Relaxed structures: In0.125Ga0.875As0.125Sb0.875/AlAs0.1875Sb0.8125 on AlAs0.1875Sb0.8125(001)

Each layer is strained to the substrate's lattice, and an alloy is one quasirandom cell.

Bulk In0.125Ga0.875As0.125Sb0.875, strained in its (001) plane (2 As, 14 Ga, 2 In and 14 Sb atoms), relaxed in r2SCAN+rVV10:
32
Lattice="8.5857 0 0 0 8.5857 0 0 0 12.2727" pbc="T T T"
Ga 4.271 4.406 0.708
Ga 0.017 4.321 0.789
Ga 4.192 8.477 0.796
In 0.11 8.562 0.876
Sb 2.164 4.325 2.3
Sb 6.421 4.311 2.272
As 2.263 8.555 2.372
Sb 6.339 8.567 2.351
Ga 2.184 2.064 3.757
Ga 6.411 2.162 3.831
Ga 2.171 6.523 3.775
Ga 6.426 6.423 3.857
Sb 0.018 2.127 5.341
Sb 4.265 6.441 5.347
Sb 0.035 6.457 5.317
Sb 4.279 2.139 5.366
Ga 0.036 4.323 6.874
Ga 4.258 4.303 6.856
Ga 0.017 8.554 6.905
Ga 4.277 8.57 6.886
Sb 2.177 4.312 8.442
Sb 6.41 4.393 8.357
Sb 6.422 8.482 8.389
Sb 2.163 8.569 8.467
In 6.417 2.147 9.975
Ga 2.173 2.164 9.951
Ga 2.247 6.425 10.035
Ga 6.312 6.436 10.047
Sb 8.583 6.376 11.446
Sb 0.102 2.216 11.532
As 4.263 6.455 11.534
Sb 4.191 2.13 11.615

A superlattice of the two layers (24 Al, 8 As, 21 Ga, 3 In and 40 Sb atoms), relaxed in r2SCAN:
96
Lattice="8.5857 0 0 0 8.5857 0 0 0 36.6123" pbc="T T T"
Ga 0.036 4.18 0.665
In 0.08 0.096 0.788
Ga 4.263 4.274 0.768
Ga 4.202 0.023 0.902
Sb 6.468 4.257 2.243
Sb 2.121 4.251 2.286
As 2.204 0.035 2.364
Sb 6.378 0.024 2.384
Ga 2.14 6.519 3.704
Ga 2.154 2.062 3.817
Ga 6.461 6.405 3.81
Ga 6.444 2.174 3.885
Sb 4.263 6.434 5.276
Sb 0.044 6.451 5.311
Sb 0.019 2.13 5.413
Sb 4.281 2.143 5.378
Ga 4.255 4.322 6.847
Ga 0.043 4.34 6.901
Ga 0.017 8.533 6.926
Ga 4.274 8.548 6.865
Sb 6.405 4.402 8.363
Sb 6.411 8.468 8.392
Sb 2.186 4.321 8.456
Sb 2.171 8.559 8.477
In 6.418 2.145 9.976
Ga 2.174 2.165 9.963
Ga 2.249 6.423 10.056
Ga 6.305 6.433 10.06
Sb 8.578 6.372 11.461
As 4.266 6.451 11.546
Sb 4.195 2.132 11.628
Sb 0.101 2.221 11.557
Ga 4.283 4.411 13
Ga 0.006 4.333 13.098
Ga 4.188 8.469 13.073
In 0.113 8.553 13.17
Sb 2.176 4.343 14.583
Sb 6.409 4.325 14.603
Sb 6.327 8.555 14.627
As 2.275 8.534 14.662
Ga 2.203 2.067 15.998
Ga 6.391 2.133 16.114
Ga 2.191 6.515 16.108
Ga 6.407 6.456 16.192
Sb 0.04 2.104 17.547
Sb 0.035 6.481 17.634
Sb 4.256 2.128 17.658
Sb 4.267 6.458 17.747
Al 0.02 4.272 19.093
Al 0.11 0.023 19.215
Al 4.28 4.257 19.22
Al 4.182 0.038 19.294
As 2.114 0.039 20.708
Sb 6.47 0.037 20.691
Sb 2.105 4.264 20.716
Sb 6.486 4.254 20.718
Al 2.127 6.55 22.097
Al 2.043 2.047 22.212
Al 6.456 6.463 22.207
Al 6.568 2.116 22.325
As 0.05 2.099 23.732
Sb 4.268 2.111 23.703
Sb 0.038 6.467 23.721
Sb 4.254 6.48 23.691
Al 0.028 4.182 25.122
Al 0.1 0.09 25.228
Al 4.276 4.294 25.198
Al 4.184 0.006 25.307
As 2.122 0.019 26.71
Sb 6.456 0.015 26.706
Sb 2.13 4.282 26.729
Sb 6.463 4.278 26.72
Al 2.14 2.038 28.172
Al 2.127 6.555 28.153
Al 6.442 2.123 28.289
Al 6.458 6.465 28.267
Sb 0.038 2.109 29.793
Sb 4.251 2.096 29.774
Sb 0.04 6.485 29.792
Sb 4.254 6.492 29.774
Al 0.024 4.299 31.289
Al 4.268 4.281 31.262
Al 0.103 0.003 31.412
Al 4.182 0.017 31.423
Sb 2.158 4.284 32.844
Sb 6.427 4.274 32.825
As 2.131 0.027 32.871
Sb 6.446 0.019 32.865
Al 2.067 2.068 34.342
Al 2.161 6.541 34.262
Al 6.532 2.147 34.445
Al 6.409 6.438 34.372
As 0.038 2.197 35.781
Sb 0.03 6.379 35.811
Sb 4.264 2.106 35.884
Sb 4.246 6.482 35.919
